Relaxed point defects in La2Ti2O7 (P21)

Each is one defect in a periodic cell, named by the atoms that it adds and removes. Nearby atoms may have rearranged, and its site needn't be the most stable one. Unless it was free, the lattice is the bulk crystal's, which may come from another functional.

One interstitial Na atom (La16NaO56Ti16, charge +1), loosely relaxed in r2SCAN:
89
Lattice="7.784 -5.5638 -0.0024 7.784 5.5638 -0.0024 -1.9456 0 12.9324" pbc="T T T"
La 8.783 -0.23 0.722
O 3.04 -1.386 0.793
O 10.832 -1.415 0.763
O 6.674 -1.339 0.876
O 6.663 4.264 0.917
La 0.987 -0.057 1.075
O 6.93 -3.996 1.223
O 7.031 1.562 1.281
O 2.781 1.465 1.38
La 4.873 0.221 1.487
La 12.582 0.233 1.488
O 10.428 1.444 1.45
Ti 10.69 -2.561 2.264
Ti 6.853 -2.527 2.31
Ti 10.708 3.037 2.258
Ti 6.811 3.076 2.325
O 4.842 -2.765 2.491
O 8.754 -2.068 2.515
O 4.864 2.815 2.508
O 8.751 3.484 2.569
Na 8.755 1.095 3.099
O 3.289 -0.691 3.515
O 6.443 -0.68 3.551
O 11.06 -0.663 3.553
O 6.423 4.855 3.569
O 6.933 -3.423 4.073
O 6.979 2.123 4.096
O 10.525 2.137 4.121
O 2.789 2.165 4.095
Ti 2.926 0.422 4.916
Ti 6.795 -5.142 4.956
La 4.834 -2.317 4.98
Ti 6.747 0.397 5.008
Ti 10.768 0.409 5.007
La 4.868 3.252 5.001
O 0.968 0.221 5.075
O 8.749 0.176 5.139
La 8.763 -2.344 5.217
O 4.848 0.83 5.277
O 12.653 0.828 5.305
La 8.763 3.295 5.286
O 6.546 -1.057 6.241
O 3.125 -1.022 6.225
O 10.945 -1.042 6.266
O 6.599 4.537 6.264
O 7.044 -3.817 6.695
O 2.683 1.747 6.725
O 7.014 1.742 6.706
O 10.492 1.74 6.745
O 8.751 -1.963 7.674
La 4.813 0.433 7.732
O 8.756 3.583 7.703
La 12.654 0.434 7.792
O 4.859 -2.586 7.882
La 8.773 0.46 7.943
O 4.862 2.975 7.878
Ti 6.818 -2.394 7.994
Ti 10.678 -2.375 8.029
La 0.968 0.465 7.991
Ti 6.812 3.171 8.014
Ti 2.904 -2.387 8.064
O 6.675 -0.638 8.801
O 3.027 -0.638 8.865
O 10.829 -0.637 8.862
O 6.688 4.885 8.903
O 7.165 -3.513 9.39
O 7.191 2.039 9.391
O 2.533 2.087 9.439
O 10.348 2.088 9.467
O 8.76 0.012 10.428
O 12.645 0.638 10.426
O 4.857 0.686 10.367
O 0.979 0.071 10.486
Ti 6.747 0.261 10.51
Ti -1.023 0.223 10.664
Ti 2.922 0.201 10.694
Ti 10.666 0.171 10.693
La 8.795 -2.67 11.422
La 8.773 2.968 11.479
O 10.826 -1.361 11.576
O 3.054 -1.337 11.575
O 6.656 -1.265 11.576
O 6.691 4.331 11.767
La 4.802 -2.905 11.864
La 4.851 2.72 11.921
O 6.926 1.433 11.965
O 6.914 -4.108 12.052
O 2.85 1.373 12.18
O 10.548 1.36 12.181

One interstitial C atom (CLa16O56Ti16, charge +2), loosely relaxed in r2SCAN:
89
Lattice="7.784 -5.5638 -0.0024 7.784 5.5638 -0.0024 -1.9456 0 12.9324" pbc="T T T"
O 10.798 -1.486 0.823
O 2.941 -1.293 0.794
O 6.647 -4.081 0.884
O 6.831 -1.415 0.921
O 6.626 4.167 0.93
La 0.807 -0.11 0.989
La 8.774 -0.002 0.955
La 12.542 0.208 1.023
O 6.93 1.496 1.162
O 10.54 1.507 1.249
La 4.918 -0.016 1.343
O 2.211 1.744 1.781
C 8.862 -3.327 2.141
Ti 6.721 -2.763 2.202
Ti 10.638 2.998 2.217
Ti 6.887 2.935 2.307
O 4.841 -2.702 2.374
Ti 11.06 -2.238 2.514
O 4.93 2.634 2.504
O 8.751 3.425 2.492
O 8.886 -2.113 2.641
O 3.309 -0.656 3.477
O 6.43 -0.722 3.509
O 11.236 -0.667 3.463
O 6.543 4.733 3.617
O 6.919 -3.433 4.02
O 10.594 2.158 4.024
O 7.006 2.08 4.058
O 2.894 2.252 4.182
Ti 6.806 -5.166 4.91
La 4.875 -2.29 4.943
Ti 2.974 0.433 4.887
Ti 6.832 0.355 4.892
O 8.807 0.14 5.037
Ti 10.741 0.463 4.999
O 1.008 0.274 5.061
La 4.987 3.197 5.161
La 8.786 3.272 5.168
La 8.78 -2.391 5.331
O 4.894 0.782 5.274
O 12.682 0.837 5.269
O 3.135 -1.026 6.21
O 6.644 -1.043 6.239
O 10.955 -1.034 6.205
O 6.632 4.588 6.303
O 10.484 1.716 6.613
O 7.081 -3.781 6.691
O 7.026 1.795 6.668
O 2.709 1.754 6.773
O 8.776 -1.947 7.728
La 4.838 0.415 7.725
La 12.675 0.463 7.736
O 8.776 3.586 7.65
O 4.869 -2.571 7.805
La 8.744 0.482 7.915
O 4.879 2.989 7.853
Ti 6.819 -2.361 7.995
Ti 2.907 -2.345 7.984
La 0.975 0.447 7.955
Ti 6.842 3.198 8.012
Ti 10.701 -2.373 8.058
O 10.858 -0.62 8.836
O 3.047 -0.673 8.898
O 6.647 -0.641 8.865
O 6.692 4.907 8.893
O 10.347 2.063 9.34
O 7.163 -3.489 9.398
O 7.194 2.056 9.389
O 2.576 2.122 9.503
O 0.969 0.01 10.448
O 8.745 0.014 10.39
O 4.831 0.703 10.432
O 12.652 0.743 10.374
Ti -1.027 0.31 10.632
Ti 6.758 0.321 10.597
Ti 10.675 0.293 10.584
Ti 2.88 0.27 10.727
La 8.751 -2.485 11.363
La 8.722 3.099 11.445
La 4.85 -2.753 11.736
O 6.695 -1.146 11.723
O 10.813 -1.141 11.688
O 6.594 4.394 11.721
O 3.04 -1.191 11.766
La 4.781 2.763 11.866
O 6.967 -4.057 12.044
O 6.908 1.53 12.005
O 10.499 1.551 11.971
O 2.71 1.456 12.197

One interstitial C atom (CLa16O56Ti16, charge +4), loosely relaxed in r2SCAN:
89
Lattice="7.784 -5.5638 -0.0024 7.784 5.5638 -0.0024 -1.9456 0 12.9324" pbc="T T T"
C 12.665 -1.232 0.065
O 11.514 -1.203 0.655
O 13.782 -1.178 0.72
O 2.964 -1.128 0.847
O 6.775 -1.111 0.905
La 0.961 0.199 1.107
La 8.818 0.167 1.067
O 6.966 1.768 1.09
O 6.909 -3.812 1.221
O 2.786 1.708 1.216
O 10.602 1.746 1.228
La 4.858 0.327 1.341
La 12.648 0.725 2.148
Ti 6.942 -2.285 2.324
Ti 10.613 3.25 2.289
Ti 10.761 -2.547 2.422
O 8.85 -1.979 2.427
Ti 6.794 3.04 2.404
O 8.667 3.605 2.418
O 4.848 -2.49 2.486
O 4.876 2.691 2.587
O 11.024 -0.698 3.452
O 6.491 4.836 3.483
O 3.165 -0.717 3.592
O 6.533 -0.738 3.597
O 6.949 -3.468 3.97
O 2.754 2.123 4.044
O 7.007 2.091 3.975
O 10.547 2.105 3.976
Ti 10.681 0.415 4.936
Ti 6.832 -5.146 4.954
La 4.859 -2.293 4.981
Ti 2.927 0.396 5.022
Ti 6.806 0.387 5.014
O 0.961 0.19 5.132
O 8.76 0.172 5.13
O 12.64 0.812 5.107
La 4.876 3.203 5.091
La 8.74 -2.367 5.23
La 8.785 3.219 5.205
O 4.861 0.769 5.275
O 10.935 -1.039 6.214
O 6.566 4.544 6.235
O 3.121 -1.079 6.294
O 6.595 -1.043 6.287
O 7.002 -3.84 6.632
O 7.032 1.753 6.601
O 2.686 1.714 6.665
O 10.494 1.716 6.65
O 8.758 -2.024 7.672
La 12.646 0.396 7.706
O 8.747 3.53 7.673
O 4.849 -2.616 7.829
La 4.866 0.421 7.839
O 4.856 2.947 7.789
La 8.745 0.417 7.908
Ti 2.91 -2.383 7.974
Ti 6.806 -2.422 7.984
Ti 10.691 -2.392 8.013
La 0.964 0.419 7.976
Ti 6.825 3.145 8.002
O 6.682 -0.755 8.905
O 3.009 -0.712 8.899
O 10.852 -0.714 8.884
O 6.663 4.832 8.907
O 7.021 1.944 9.332
O 7.17 -3.575 9.353
O 2.623 2.027 9.411
O 10.358 1.986 9.392
O 8.783 0.015 10.391
O 4.868 0.498 10.44
O 12.624 0.666 10.376
O 0.946 0.097 10.52
Ti 10.705 0.487 10.537
Ti 6.907 0.121 10.637
Ti 2.928 0.141 10.703
Ti -1.063 0.173 10.65
La 8.704 -2.834 11.26
La 4.948 2.602 11.564
O 2.999 -1.298 11.749
O 10.774 -1.321 11.712
O 6.858 -1.255 11.848
La 8.761 3.006 11.816
O 6.607 4.356 11.845
La 4.872 -2.749 11.944
O 6.86 -4.106 12.014
O 6.936 1.431 11.991
O 10.615 1.408 12.097
O 2.866 1.451 12.087

One interstitial C atom (CLa16O56Ti16), loosely relaxed in r2SCAN:
89
Lattice="7.784 -5.5638 -0.0024 7.784 5.5638 -0.0024 -1.9456 0 12.9324" pbc="T T T"
O 10.709 -1.52 0.678
O 2.922 -1.503 0.752
O 6.736 -1.408 0.882
O 6.744 4.173 0.901
La 8.719 -0.122 1.04
O 6.776 -4.113 1.143
La 0.966 -0.072 1.122
La 12.598 -0.019 1.055
La 4.811 -0.043 1.224
O 6.837 1.482 1.187
O 2.877 1.266 1.358
O 10.576 1.321 1.455
Ti 10.609 -2.695 2.171
Ti 6.775 -2.674 2.273
Ti 6.751 2.931 2.301
Ti 10.614 2.909 2.263
O 8.717 -2.443 2.367
O 4.832 -2.533 2.486
O 4.842 2.981 2.501
O 8.738 3.358 2.519
C 10.601 -0.785 3.457
O 3.107 -0.697 3.538
O 11.69 -0.173 3.508
O 6.732 -0.8 3.604
O 6.624 4.75 3.701
O 6.914 -3.468 4.057
O 6.944 2.066 4.058
O 2.82 2.187 4.089
O 10.562 2.189 4.133
Ti 2.912 0.428 4.929
Ti 6.769 -5.133 5
La 4.86 -2.238 4.956
Ti 6.852 0.382 4.974
La 8.751 -2.271 5.148
Ti 10.756 0.536 5.131
La 4.94 3.136 5.071
La 8.728 3.32 5.132
O 0.969 0.265 5.215
O 4.855 0.726 5.216
O 8.707 0.288 5.376
O 12.722 0.978 5.459
O 11.035 -1.047 6.204
O 3.128 -1.033 6.266
O 6.535 -1.036 6.307
O 6.537 4.568 6.352
O 7.095 -3.759 6.732
O 2.753 1.779 6.731
O 6.874 1.807 6.714
O 10.499 1.737 6.763
O 8.768 -1.894 7.637
La 4.836 0.441 7.742
O 8.737 3.588 7.657
La 12.674 0.476 7.81
O 4.86 -2.544 7.921
La 0.98 0.486 7.949
Ti 2.895 -2.339 8.02
Ti 6.826 -2.336 7.991
Ti 10.672 -2.341 8.013
La 8.714 0.535 7.957
O 4.841 3.022 7.975
Ti 6.795 3.231 8.029
O 10.799 -0.579 8.847
O 3.018 -0.624 8.895
O 6.674 -0.604 8.888
O 6.705 4.941 8.931
O 7.181 -3.451 9.414
O 2.505 2.125 9.432
O 7.185 2.104 9.433
O 10.315 2.127 9.445
O 4.845 0.724 10.401
O 12.635 0.719 10.419
O 8.737 0.033 10.456
O 0.964 0.071 10.483
Ti 6.765 0.299 10.637
Ti 10.677 0.277 10.628
Ti -1.003 0.3 10.678
Ti 2.91 0.283 10.686
La 8.745 -2.545 11.371
La 8.741 3.047 11.411
O 3.03 -1.192 11.722
O 6.638 -1.179 11.711
O 10.836 -1.194 11.675
La 4.825 -2.806 11.839
O 6.655 4.394 11.753
La 4.846 2.745 11.868
O 6.914 -4.046 12.077
O 2.787 1.492 12.106
O 6.927 1.488 12.076
O 10.53 1.484 12.081

One interstitial C atom (CLa16O56Ti16, charge -2), loosely relaxed in r2SCAN:
89
Lattice="7.784 -5.5638 -0.0024 7.784 5.5638 -0.0024 -1.9456 0 12.9324" pbc="T T T"
O 2.99 -1.406 0.781
O 10.874 -1.386 0.765
O 6.711 -1.345 0.847
O 6.725 4.271 0.909
La 8.783 -0.123 1.123
O 6.882 -4.007 1.177
La 0.973 0.06 1.152
La 4.866 0.115 1.209
O 2.939 1.409 1.231
O 6.944 1.584 1.157
O 10.524 1.449 1.367
La 12.65 0.252 1.478
Ti 10.714 -2.632 2.185
O 8.87 -2.522 2.256
Ti 6.839 3.016 2.295
Ti 10.676 2.988 2.26
Ti 6.828 -2.442 2.388
O 4.796 -2.85 2.48
O 4.916 2.895 2.513
O 8.757 3.495 2.558
O 5.99 -0.693 3.389
C 7.415 -0.677 3.396
O 10.892 -0.716 3.549
O 6.477 4.913 3.549
O 3.208 -0.735 3.556
O 6.916 -3.396 4.114
O 2.825 2.129 4.064
O 10.534 2.128 4.11
O 6.956 2.198 4.096
Ti 2.974 0.435 4.918
Ti 6.868 0.406 4.936
Ti 6.81 -5.131 4.961
La 4.795 -2.333 5.005
Ti 10.711 0.416 4.966
La 4.88 3.243 4.957
La 8.766 -2.245 5.129
O 0.97 0.235 5.137
La 8.765 3.271 5.182
O 4.843 0.837 5.292
O 12.649 0.816 5.26
O 8.856 0.305 5.419
O 6.559 -1.078 6.209
O 11.024 -1.05 6.269
O 3.152 -1.022 6.271
O 6.574 4.533 6.26
O 7.016 -3.833 6.731
O 2.739 1.756 6.738
O 7.017 1.765 6.731
O 10.606 1.781 6.773
O 8.777 -1.936 7.626
La 4.891 0.442 7.701
La 12.676 0.446 7.738
O 8.779 3.607 7.668
O 4.894 -2.542 7.925
La 0.997 0.492 7.944
O 4.884 2.986 7.944
Ti 6.855 -2.352 7.983
Ti 10.704 -2.353 7.996
Ti 2.93 -2.348 8.039
La 8.789 0.509 7.963
Ti 6.838 3.2 8.018
O 6.722 -0.611 8.843
O 3.069 -0.595 8.868
O 10.841 -0.595 8.851
O 6.708 4.935 8.882
O 7.232 -3.462 9.393
O 2.526 2.12 9.419
O 7.238 2.107 9.422
O 10.328 2.14 9.467
O 0.997 0.051 10.449
O 4.892 0.714 10.387
O 12.669 0.71 10.404
O 8.779 0.01 10.462
Ti -0.966 0.289 10.649
Ti 2.966 0.273 10.645
Ti 6.808 0.26 10.639
Ti 10.739 0.248 10.67
La 8.806 -2.528 11.467
La 8.782 3.023 11.493
O 10.896 -1.275 11.573
O 3.067 -1.203 11.67
O 6.686 -1.212 11.709
O 6.706 4.4 11.75
La 4.912 2.77 11.899
O 6.957 -4.06 12.045
La 4.859 -2.843 11.957
O 6.963 1.474 12.031
O 10.574 1.431 12.14
O 2.859 1.493 12.076

One interstitial C atom (CLa16O56Ti16, charge -1, atomic moments summing to 0.6 μB), loosely relaxed in r2SCAN:
89
Lattice="7.784 -5.5638 -0.0024 7.784 5.5638 -0.0024 -1.9456 0 12.9324" pbc="T T T"
O 10.719 -1.531 0.654
O 2.931 -1.46 0.762
O 6.741 -1.393 0.897
O 6.748 4.183 0.903
O 6.76 -4.107 1.136
La 8.759 -0.123 1.13
La 0.968 -0.041 1.123
La 12.588 -0.017 1.134
La 4.819 0 1.236
O 6.861 1.493 1.196
O 2.879 1.274 1.364
O 10.602 1.383 1.395
Ti 10.608 -2.665 2.183
Ti 6.77 -2.669 2.27
O 8.705 -2.5 2.338
Ti 6.782 2.949 2.302
Ti 10.63 2.936 2.266
O 4.838 -2.535 2.496
O 4.847 2.972 2.486
O 8.744 3.36 2.516
C 10.459 -0.753 3.38
O 3.12 -0.711 3.545
O 11.7 -0.253 3.519
O 6.749 -0.788 3.61
O 6.646 4.769 3.672
O 6.929 -3.464 4.061
O 2.795 2.117 4.081
O 6.931 2.086 4.069
O 10.563 2.199 4.126
Ti 2.914 0.417 4.933
Ti 6.777 -5.135 4.997
La 4.862 -2.262 4.97
Ti 6.831 0.4 4.984
Ti 10.737 0.493 5.04
La 4.882 3.204 4.984
La 8.783 -2.221 5.099
O 0.973 0.23 5.243
O 4.855 0.752 5.22
La 8.726 3.296 5.155
O 8.69 0.302 5.388
O 12.722 0.961 5.432
O 11.007 -1.049 6.219
O 3.154 -1.045 6.285
O 6.516 -1.034 6.31
O 6.517 4.546 6.332
O 7.071 -3.777 6.74
O 2.755 1.769 6.736
O 6.886 1.793 6.735
O 10.502 1.748 6.753
O 8.76 -1.903 7.627
La 4.839 0.444 7.74
O 8.734 3.6 7.655
La 12.655 0.463 7.779
O 4.861 -2.561 7.934
La 0.976 0.491 7.95
Ti 2.901 -2.351 8.011
Ti 6.832 -2.342 7.987
Ti 10.672 -2.344 8.003
La 8.723 0.532 7.961
O 4.837 3.021 7.989
Ti 6.791 3.226 8.026
O 3.022 -0.623 8.899
O 6.677 -0.607 8.892
O 10.794 -0.586 8.855
O 6.698 4.951 8.918
O 7.195 -3.448 9.42
O 2.499 2.122 9.429
O 7.19 2.114 9.442
O 10.302 2.124 9.445
O 4.848 0.723 10.408
O 12.637 0.724 10.415
O 8.739 0.027 10.467
O 0.964 0.064 10.484
Ti 10.688 0.275 10.641
Ti -1.002 0.296 10.67
Ti 2.915 0.276 10.683
Ti 6.771 0.285 10.657
La 8.751 -2.538 11.372
La 8.748 3.033 11.447
O 3.038 -1.195 11.724
O 6.639 -1.19 11.718
O 10.849 -1.201 11.672
O 6.656 4.391 11.747
La 4.829 -2.805 11.852
La 4.851 2.742 11.878
O 6.914 -4.051 12.077
O 2.794 1.49 12.11
O 6.928 1.485 12.085
O 10.54 1.479 12.089

One interstitial C atom (CLa16O56Ti16, charge +1, atomic moments summing to 0.7 μB), loosely relaxed in r2SCAN:
89
Lattice="7.784 -5.5638 -0.0024 7.784 5.5638 -0.0024 -1.9456 0 12.9324" pbc="T T T"
O 10.825 -1.434 0.808
O 2.936 -1.272 0.785
O 6.659 -4.093 0.909
O 6.784 -1.351 0.894
O 6.627 4.182 0.942
La 0.818 -0.084 1.014
La 8.769 -0.03 0.952
La 12.545 0.25 1.092
O 6.951 1.518 1.158
O 10.515 1.529 1.224
La 4.924 -0.011 1.378
O 9.963 -3.743 1.724
C 8.817 -3.177 2.048
Ti 6.839 -2.733 2.205
Ti 10.676 3.007 2.207
Ti 6.895 2.952 2.313
O 4.81 -2.693 2.364
Ti 11.044 -2.26 2.491
O 4.924 2.603 2.491
O 8.744 3.451 2.507
O 8.928 -1.989 2.709
O 6.436 -0.73 3.515
O 11.257 -0.675 3.474
O 3.295 -0.65 3.479
O 6.528 4.727 3.629
O 6.91 -3.455 4.043
O 10.582 2.135 4.02
O 7.009 2.07 4.06
O 2.9 2.232 4.188
Ti 6.799 -5.162 4.919
La 4.874 -2.299 4.902
Ti 6.837 0.35 4.9
Ti 2.966 0.435 4.896
Ti 10.747 0.447 4.981
O 8.805 0.128 5.05
O 1.003 0.258 5.076
La 4.978 3.197 5.139
La 8.792 3.266 5.159
La 8.781 -2.408 5.305
O 4.897 0.774 5.277
O 12.672 0.83 5.285
O 6.633 -1.062 6.236
O 3.147 -1.045 6.208
O 10.954 -1.049 6.214
O 6.618 4.57 6.313
O 10.479 1.71 6.618
O 7.076 -3.804 6.697
O 7.032 1.776 6.667
O 2.705 1.735 6.774
O 8.771 3.586 7.646
O 8.775 -1.957 7.715
La 4.84 0.404 7.716
La 12.668 0.455 7.742
O 4.869 -2.579 7.82
La 8.75 0.475 7.913
O 4.875 2.966 7.854
Ti 2.906 -2.355 7.976
Ti 6.821 -2.372 7.989
La 0.973 0.443 7.963
Ti 6.84 3.193 8
Ti 10.702 -2.378 8.052
O 10.857 -0.632 8.845
O 3.044 -0.673 8.884
O 6.651 -0.649 8.857
O 6.684 4.892 8.901
O 10.342 2.053 9.333
O 7.171 -3.498 9.391
O 7.202 2.048 9.379
O 2.559 2.116 9.496
O 0.964 -0.005 10.447
O 8.748 -0.001 10.391
O 4.83 0.701 10.424
O 12.65 0.742 10.378
Ti -1.032 0.304 10.637
Ti 6.757 0.32 10.587
Ti 10.678 0.291 10.602
Ti 2.88 0.264 10.717
La 8.76 -2.479 11.383
La 8.72 3.099 11.469
O 3.038 -1.212 11.724
O 6.69 -1.155 11.706
O 10.828 -1.152 11.683
O 6.591 4.396 11.739
La 4.848 -2.771 11.789
La 4.782 2.76 11.887
O 6.977 -4.06 12.034
O 6.902 1.526 11.989
O 10.494 1.546 11.984
O 2.716 1.445 12.192

One interstitial C atom (CLa16O56Ti16, charge +3, atomic moments summing to 0.7 μB), loosely relaxed in r2SCAN:
89
Lattice="7.784 -5.5638 -0.0024 7.784 5.5638 -0.0024 -1.9456 0 12.9324" pbc="T T T"
O 11.305 -1.601 0.718
O 2.983 -1.35 0.785
O 6.754 -1.221 0.902
O 6.61 4.333 0.925
La 0.975 0.03 0.958
La 8.748 0.115 1.021
C 4.58 3.293 0.973
O 7.003 -3.849 1.185
O 6.976 1.652 1.184
La 4.817 0.121 1.252
O 10.607 1.518 1.353
O 2.683 1.505 1.52
La 12.769 0.543 1.599
O 4.807 2.824 2.138
Ti 6.817 -2.399 2.338
Ti 7.026 3.109 2.339
Ti 10.711 3.069 2.275
O 4.879 -2.679 2.429
Ti 10.429 -2.585 2.524
O 8.791 3.504 2.538
O 8.73 -1.958 2.572
O 11.089 -0.761 3.409
O 3.315 -0.737 3.537
O 6.413 4.773 3.532
O 6.409 -0.743 3.561
O 6.935 -3.466 4.008
O 6.852 2.135 3.987
O 10.597 2.122 4.046
O 2.807 2.177 4.141
Ti 6.828 -5.186 4.911
Ti 6.774 0.4 4.935
Ti 10.717 0.364 4.855
La 4.857 -2.36 5.031
O 0.976 0.174 5.039
O 8.743 0.229 5.008
Ti 2.947 0.339 4.954
La 4.899 3.251 5.119
O 12.632 0.756 5.203
La 8.773 3.147 5.247
La 8.695 -2.352 5.318
O 4.851 0.821 5.295
O 10.856 -1.056 6.164
O 3.125 -1.04 6.243
O 6.62 4.545 6.241
O 6.602 -1.023 6.255
O 7.028 -3.799 6.637
O 7.042 1.778 6.629
O 2.655 1.749 6.699
O 10.48 1.748 6.695
O 8.744 -1.968 7.721
La 12.644 0.44 7.717
O 8.758 3.573 7.685
O 4.86 -2.588 7.822
La 4.862 0.452 7.782
O 4.856 3.005 7.759
La 0.975 0.44 7.938
Ti 2.902 -2.38 8.037
Ti 6.793 -2.367 7.987
Ti 10.692 -2.356 7.99
La 8.752 0.476 7.955
Ti 6.835 3.196 7.997
O 10.826 -0.61 8.793
O 3.063 -0.656 8.884
O 6.659 -0.693 8.916
O 6.668 4.891 8.864
O 7.175 -3.524 9.345
O 7.109 2.035 9.361
O 2.602 2.071 9.388
O 10.35 2.104 9.447
O 0.984 0.057 10.412
O 8.764 0.095 10.421
O 12.665 0.728 10.373
O 4.86 0.662 10.455
Ti -1.007 0.271 10.601
Ti 6.801 0.284 10.642
Ti 2.922 0.234 10.679
Ti 10.745 0.282 10.657
La 8.775 -2.558 11.103
O 10.847 -1.325 11.405
La 8.796 2.999 11.479
O 3.04 -1.221 11.728
O 6.68 4.39 11.726
O 6.794 -1.153 11.809
La 4.835 2.777 11.839
La 4.898 -2.756 11.859
O 6.977 -4.044 11.977
O 6.942 1.527 12.028
O 2.724 1.466 12.124
O 10.652 1.425 12.163

One interstitial F atom (FLa16O56Ti16, charge -1), relaxed in r2SCAN:
89
Lattice="7.784 -5.5638 -0.0024 7.784 5.5638 -0.0024 -1.9456 0 12.9324" pbc="T T T"
O 3.031 -1.365 0.779
O 10.808 -1.358 0.787
O 6.693 -1.282 0.91
O 6.685 4.259 0.897
La 0.996 -0.027 1.003
O 6.883 -3.934 1.107
La 8.769 -0.031 1.061
O 6.93 1.586 1.177
O 2.787 1.514 1.271
O 10.575 1.487 1.324
La 4.846 0.24 1.449
La 12.625 0.217 1.376
Ti 10.701 -2.569 2.25
Ti 10.703 3.014 2.241
Ti 6.85 -2.533 2.287
Ti 6.859 3.048 2.305
O 4.852 -2.722 2.477
O 8.74 -2.076 2.524
O 4.832 2.743 2.474
O 8.744 3.406 2.493
F 0.527 0.574 3.158
O 3.259 -0.694 3.547
O 6.43 -0.668 3.523
O 11.048 -0.694 3.478
O 6.274 4.761 3.536
O 6.865 -3.315 4.138
O 6.953 2.145 4.068
O 2.772 2.156 4.096
O 10.567 2.158 4.067
Ti 6.915 -5.164 4.757
Ti 2.931 0.428 4.936
Ti 6.793 0.421 4.925
Ti 10.761 0.423 4.876
La 4.853 -2.303 4.98
La 4.869 3.274 4.972
O 8.757 0.222 5.084
La 8.767 -2.302 5.198
O 12.659 0.827 5.203
La 8.783 3.213 5.224
O 4.863 0.848 5.267
O 1.013 0.17 5.41
O 6.576 -0.996 6.246
O 10.935 -0.998 6.21
O 6.579 4.571 6.171
O 3.22 -1.009 6.271
O 7.025 -3.754 6.717
O 2.74 1.799 6.736
O 7.051 1.786 6.689
O 10.502 1.79 6.707
La 12.682 0.445 7.634
O 8.776 -1.921 7.664
La 4.874 0.465 7.723
O 8.77 3.624 7.664
O 4.875 -2.572 7.917
La 0.986 0.497 7.927
La 8.773 0.495 7.946
O 4.885 3.031 7.863
Ti 6.838 -2.358 8.005
Ti 2.93 -2.34 8.026
Ti 10.698 -2.337 8.027
Ti 6.843 3.219 7.988
O 10.853 -0.577 8.829
O 6.7 4.963 8.821
O 3.059 -0.594 8.862
O 6.691 -0.607 8.866
O 7.229 -3.448 9.41
O 7.191 2.112 9.389
O 10.318 2.137 9.435
O 2.568 2.147 9.451
O 8.771 0.061 10.43
O 4.878 0.709 10.403
O 12.658 0.728 10.375
O 0.99 0.06 10.458
Ti -1.012 0.293 10.59
Ti 6.788 0.279 10.628
Ti 10.722 0.258 10.647
Ti 2.92 0.254 10.672
La 8.785 -2.559 11.511
La 8.783 3.018 11.455
O 3.06 -1.263 11.602
O 10.855 -1.249 11.601
O 6.692 -1.176 11.743
O 6.67 4.368 11.652
La 4.848 -2.79 11.867
La 4.851 2.744 11.877
O 6.922 -4.064 11.996
O 6.942 1.503 12.029
O 2.819 1.443 12.142
O 10.591 1.449 12.111

One interstitial F atom (FLa16O56Ti16, charge +1), loosely relaxed in r2SCAN:
89
Lattice="7.784 -5.5638 -0.0024 7.784 5.5638 -0.0024 -1.9456 0 12.9324" pbc="T T T"
O 2.931 -1.452 0.747
O 10.714 -1.461 0.738
O 6.727 -1.394 0.868
O 6.722 4.17 0.918
La 0.955 -0.1 1.096
La 8.74 -0.114 1.063
O 6.84 1.45 1.111
O 6.854 -4.078 1.172
La 12.576 0.027 1.205
La 4.795 0.001 1.302
O 2.785 1.381 1.347
O 10.58 1.378 1.336
Ti 10.643 -2.646 2.217
Ti 6.774 2.849 2.216
Ti 10.625 2.909 2.213
Ti 6.774 -2.629 2.258
O 4.838 -2.621 2.438
O 4.839 2.881 2.438
O 8.73 -2.207 2.508
O 8.721 3.281 2.459
F 13.746 -0.523 3.446
O 3.275 -0.667 3.506
O 10.923 -0.719 3.531
O 6.466 -0.635 3.506
O 0.451 -0.158 4.028
O 6.869 -3.363 4.079
O 2.812 2.17 4.065
O 6.874 2.219 4.062
O 10.588 2.161 4.062
La 4.825 -2.269 4.934
Ti 6.793 0.435 4.91
Ti 10.686 0.429 4.893
Ti 3.065 0.455 4.896
La 4.808 3.305 4.95
Ti 6.7 -5.013 5.061
La 8.764 -2.284 5.122
O 8.727 0.282 5.076
O 1.018 0.504 5.208
La 8.743 3.205 5.185
O 12.597 0.845 5.3
O 4.866 0.873 5.271
O 6.614 4.551 6.122
O 3.128 -0.983 6.207
O 6.552 -0.995 6.208
O 10.878 -0.995 6.236
O 6.939 -3.847 6.668
O 2.687 1.77 6.698
O 7.035 1.787 6.687
O 10.431 1.79 6.705
O 8.707 -1.973 7.614
La 4.839 0.468 7.75
O 8.731 3.659 7.651
O 4.828 -2.535 7.844
La 12.583 0.49 7.783
O 4.844 3.029 7.821
La 8.731 0.469 7.932
Ti 10.67 -2.352 7.979
Ti 2.868 -2.337 8.002
Ti 6.788 -2.332 7.983
La 0.958 0.519 8.002
Ti 6.816 3.209 7.984
O 6.649 4.953 8.825
O 3.014 -0.604 8.86
O 6.653 -0.639 8.852
O 10.781 -0.631 8.866
O 7.133 -3.463 9.368
O 2.526 2.126 9.407
O 7.143 2.1 9.381
O 10.313 2.111 9.401
O 0.937 0.056 10.442
O 8.722 0.059 10.43
O 4.834 0.695 10.389
O 12.605 0.684 10.382
Ti -1.033 0.255 10.635
Ti 6.771 0.268 10.64
Ti 2.911 0.246 10.676
Ti 10.67 0.255 10.659
La 8.737 -2.582 11.441
La 8.735 3.01 11.438
O 3.02 -1.233 11.68
O 6.652 -1.204 11.708
O 10.801 -1.209 11.701
O 6.636 4.353 11.702
La 4.826 -2.828 11.84
La 4.817 2.743 11.814
O 6.895 -4.094 12.031
O 6.898 1.48 12.035
O 2.768 1.455 12.098
O 10.548 1.468 12.087
